Relaxed surfaces of FeCo2Rh2 (P4/m)

Miller indices refer to the conventional cell with roughly a = 5.9 Å, c = 3.6 Å. A slab's termination, or an adsorbate's site, needn't be the most stable one. Unless it was free, the lattice is the bulk crystal's, which may come from another functional.

A (211) slab (20 Co, 10 Fe and 20 Rh atoms, net moment 89.5 μB), relaxed in r2SCAN:
50
Lattice="6.9301 0 0 3.2076 8.5361 0 0 0 22.9477" pbc="T T F"
Fe 1.61 0.14 7.222
Rh 3.582 1.822 7.239
Rh 5.693 3.507 7.204
Rh 7.692 5.244 7.198
Rh 2.83 7.025 7.217
Co 6.105 0.966 7.342
Fe 3.283 4.439 7.286
Co 5.31 6.128 7.317
Co 7.269 7.794 7.263
Co 1.177 2.642 7.359
Rh 4.638 0.708 9.334
Co 2.173 1.554 9.343
Fe 6.642 2.386 9.298
Co 4.226 3.24 9.326
Co 6.174 4.894 9.273
Fe 8.237 6.653 9.264
Rh 5.763 7.529 9.31
Co 3.397 8.428 9.314
Rh 1.729 4.067 9.365
Rh 3.79 5.815 9.395
Co 5.261 2.045 11.437
Co 7.233 3.712 11.421
Fe 3.208 0.306 11.474
Rh 0.728 1.179 11.456
Rh 2.819 2.922 11.485
Fe 4.811 4.574 11.474
Co 2.39 5.436 11.527
Rh 6.804 6.225 11.463
Co 4.362 7.103 11.511
Rh 8.895 7.969 11.492
Co 6.226 0.72 13.633
Rh 3.86 1.618 13.637
Rh 5.832 3.333 13.553
Rh 7.894 5.081 13.583
Co 5.397 5.908 13.621
Fe 2.98 6.762 13.65
Co 7.449 7.594 13.604
Rh 4.984 8.44 13.614
Fe 1.386 2.495 13.683
Co 3.449 4.253 13.675
Co 4.313 3.02 15.631
Co 8.445 6.506 15.589
Co 3.518 8.182 15.606
Fe 4.806 0.472 15.726
Co 2.354 1.353 15.685
Rh 6.793 2.123 15.73
Fe 6.34 4.708 15.662
Rh 3.929 5.641 15.744
Rh 6.04 7.326 15.709
Rh 1.931 3.904 15.75

A (111) slab (32 Co, 16 Fe and 32 Rh atoms, net moment 146.6 μB), relaxed in r2SCAN:
80
Lattice="6.9301 0 0 3.2076 13.3509 0 0 0 25.2483" pbc="T T F"
Fe 4.577 12.306 7.629
Co 9.159 13.095 7.569
Co 4.452 6.346 7.749
Rh 3.43 0.58 7.789
Rh 8.457 7.238 7.781
Co 1.092 1.337 8.071
Rh 5.61 2.125 8.219
Co 6.156 7.955 8.231
Rh 3.663 8.703 8.329
Fe 3.213 2.986 8.601
Fe 8.175 9.542 8.747
Rh 7.602 3.783 8.765
Rh 5.63 10.367 8.812
Co 5.212 4.551 9.127
Rh 2.723 5.411 9.245
Co 3.203 11.149 9.192
Rh 7.735 12.004 9.2
Co 7.104 6.162 9.576
Co 5.349 12.883 9.744
Fe 6.636 0.251 9.783
Fe 4.659 6.991 9.991
Co 4.193 1.088 10.152
Co 2.188 7.741 10.209
Rh 1.683 1.93 10.431
Co 6.113 2.664 10.603
Rh 6.638 8.537 10.621
Co 4.109 9.37 10.683
Rh 3.76 3.532 11.024
Fe 1.27 4.386 11.16
Rh 8.694 10.203 11.204
Fe 6.206 11.031 11.175
Rh 5.734 5.126 11.54
Rh 3.783 11.816 11.638
Co 8.294 12.717 11.594
Co 3.278 5.939 11.757
Rh 2.749 0.096 12.171
Co 0.272 0.859 12.193
Rh 7.794 6.724 12.18
Co 5.269 7.434 12.368
Fe 4.841 1.643 12.598
Fe 2.921 8.25 12.65
Co 2.493 2.459 12.88
Rh 6.897 3.169 13.069
Co 7.49 9.034 13.055
Rh 5.012 9.797 13.077
Co 4.484 3.954 13.491
Rh 7.186 11.428 13.611
Rh 2.028 4.767 13.709
Co 2.675 10.527 13.655
Rh 9.205 13.041 14.044
Fe 6.492 5.507 14.088
Fe 4.763 12.213 14.073
Rh 4.001 6.361 14.224
Co 3.652 0.523 14.566
Rh 1.124 1.356 14.627
Co 8.578 7.229 14.645
Rh 6.079 7.963 14.817
Co 5.573 2.152 15.04
Co 3.568 8.805 15.096
Fe 3.103 2.902 15.257
Fe 8.055 9.642 15.466
Co 5.62 10.361 15.504
Co 7.588 3.731 15.672
Rh 5.039 4.482 16.004
Rh 3.234 11.24 16.048
Co 2.549 5.342 16.122
Co 7.766 12.095 16.057
Rh 5.339 12.877 16.436
Fe 6.517 0.351 16.502
Rh 7.089 6.11 16.484
Fe 4.548 6.907 16.647
Rh 4.099 1.19 16.919
Co 1.605 1.938 17.017
Rh 2.151 7.768 17.029
Co 6.67 8.556 17.178
Rh 6.235 2.655 17.467
Co 3.31 3.547 17.5
Rh 4.331 9.313 17.459
Fe 6.392 10.938 17.619
Co 8.741 10.149 17.679

A (100) slab (16 Co, 8 Fe and 16 Rh atoms, net moment 72.9 μB), relaxed in r2SCAN:
40
Lattice="5.9269 0 0 0 7.1829 0 0 0 26.1937" pbc="T T F"
Fe 0.013 0 7.512
Rh 4.007 1.711 7.872
Rh 4.007 5.472 7.872
Co 2.383 0 8.511
Co 2.47 3.591 8.635
Rh 0.626 1.942 8.894
Rh 0.626 5.241 8.894
Co 4.682 3.591 9.531
Co 4.79 0 9.585
Fe 2.964 1.717 10.167
Fe 2.964 5.466 10.167
Co 1.129 0 10.616
Co 1.235 3.591 10.781
Rh 5.319 1.846 11.265
Rh 5.319 5.337 11.265
Co 3.551 0 11.942
Co 3.502 3.591 11.857
Rh 1.805 1.754 12.476
Rh 1.805 5.429 12.476
Fe 5.912 0 13.046
Fe 0.015 3.591 13.147
Rh 4.121 1.837 13.717
Rh 4.121 5.346 13.717
Co 2.425 0 14.337
Co 2.376 3.591 14.252
Rh 0.608 1.746 14.928
Rh 0.608 5.437 14.928
Co 4.692 0 15.413
Co 4.798 3.591 15.578
Fe 2.963 1.874 16.027
Fe 2.963 5.309 16.027
Co 1.137 3.591 16.609
Co 1.245 0 16.663
Rh 5.301 1.65 17.3
Rh 5.301 5.533 17.3
Co 3.457 0 17.559
Co 3.544 3.591 17.682
Rh 1.92 1.88 18.322
Rh 1.92 5.303 18.322
Fe 5.914 3.591 18.682

A (210) slab (16 Co, 8 Fe and 16 Rh atoms, net moment 72.7 μB), relaxed in r2SCAN with the first 20 atoms held:
40
Lattice="3.5915 0 0 0 13.2528 0 0 0 23.7054" pbc="T T F"
Rh 1.796 6.643 9.821
Fe 1.796 1.325 9.868
Rh 1.796 3.928 9.852
Rh 1.796 9.26 9.916
Rh 1.796 11.975 9.885
Co 0 0.012 11.153
Co 0 2.61 11.182
Fe 0 5.301 11.194
Co 0 7.992 11.206
Co 0 10.59 11.234
Rh 1.796 1.342 12.471
Rh 1.796 6.674 12.536
Fe 1.796 9.277 12.519
Rh 1.796 11.88 12.502
Rh 1.796 3.959 12.567
Fe 0 0 13.844
Co 0 7.964 13.804
Co 0 10.562 13.832
Co 0 2.691 13.856
Co 0 5.289 13.885
Rh 1.796 1.325 7.335
Rh 1.796 4.027 7.279
Rh 1.796 9.189 7.275
Rh 1.796 11.929 7.253
Fe 1.796 6.584 7.375
Co 0 0.048 8.524
Co 0 2.622 8.499
Co 0 5.253 8.487
Co 0 7.974 8.509
Fe 0 10.657 8.502
Rh 1.796 1.376 15.229
Fe 1.796 3.97 15.154
Rh 1.796 6.591 15.247
Rh 1.796 9.282 15.156
Rh 1.796 11.929 15.252
Co 0 2.703 16.25
Co 0 0.118 16.348
Co 0 5.147 16.269
Fe 0 7.985 16.327
Co 0 10.558 16.289
